Relaxed structures: In0.625Al0.1875Ga0.1875As/In0.6875Al0.3125P on InP(001)

Each layer is strained to the substrate's lattice, and an alloy is one quasirandom cell.

A superlattice of the two layers (Al11As24Ga4In33P24), relaxed in r2SCAN:
96
Lattice="8.3226 0 0 0 8.3226 0 0 0 34.6718" pbc="T T T"
In 8.304 4.169 0.75
Ga 4.168 4.17 0.757
Al 4.17 8.311 0.769
In 8.306 8.313 0.807
As 2.198 0.017 2.194
As 2.182 4.143 2.175
As 6.13 4.255 2.238
As 6.115 8.223 2.257
In 6.174 2.084 3.709
In 2.156 6.237 3.719
Al 6.168 6.236 3.705
In 2.174 2.085 3.777
As 8.22 6.238 5.048
As 8.309 2.079 5.188
As 4.267 6.246 5.285
As 4.208 2.082 5.427
Ga 4.203 4.205 6.701
In 8.285 4.204 6.684
Al 4.196 8.285 6.706
In 8.279 8.276 6.689
As 2.187 4.175 8.078
As 2.184 8.31 8.086
As 6.137 4.259 8.199
As 6.129 8.221 8.207
In 2.172 2.087 9.657
In 6.176 2.085 9.658
In 2.153 6.237 9.658
Ga 6.167 6.234 9.657
As 8.221 6.224 10.988
As 0.002 2.099 11.107
As 4.261 6.243 11.228
As 4.188 2.09 11.349
In 8.28 4.203 12.64
Al 4.202 8.293 12.63
In 8.276 8.283 12.58
Ga 4.205 4.205 12.654
As 2.184 4.19 14.038
As 2.168 8.291 13.972
As 6.148 8.219 14.116
As 6.135 4.263 14.178
In 2.144 2.051 15.541
In 6.188 2.054 15.602
In 2.136 6.271 15.608
Al 6.187 6.272 15.613
As 0.022 2.067 17.049
As 8.226 6.259 16.984
As 4.262 6.361 17.143
As 4.145 1.966 17.21
In 4.168 4.178 18.593
In 8.313 4.177 18.562
Al 4.171 8.311 18.649
In 8.312 8.309 18.618
P 6.132 0.012 20.004
P 6.249 4.147 20.031
P 2.072 4.177 20.019
P 2.189 8.304 19.99
In 2.116 2.085 21.472
In 6.207 2.086 21.506
In 2.117 6.236 21.498
In 6.208 6.235 21.457
P 0.007 2.074 22.909
P 8.304 6.25 22.876
P 4.153 2.187 23.024
P 4.184 6.134 22.991
In 4.181 8.305 24.349
In 8.298 8.306 24.348
Al 4.177 4.179 24.362
In 8.3 4.179 24.356
P 2.189 4.267 25.691
P 6.241 0.001 25.844
P 6.127 4.161 25.779
P 2.077 8.219 25.755
Al 2.11 6.238 27.046
In 2.113 2.089 27.053
Al 6.209 2.083 27.057
Al 6.211 6.24 27.052
P 0 6.217 28.239
P 8.218 2.103 28.327
P 4.16 6.339 28.34
P 4.266 1.984 28.429
In 4.177 4.182 29.745
Al 4.178 8.304 29.735
In 8.305 8.3 29.733
In 8.303 4.183 29.782
P 2.194 0.006 31.074
P 6.126 8.298 31.106
P 2.098 4.151 31.194
P 6.221 4.178 31.229
In 2.137 2.048 32.631
In 6.187 2.047 32.604
In 2.137 6.27 32.595
In 6.186 6.271 32.646
P 8.308 2.053 34.001
P 0.012 6.267 33.988
P 4.181 2.068 34.191
P 4.147 6.252 34.177
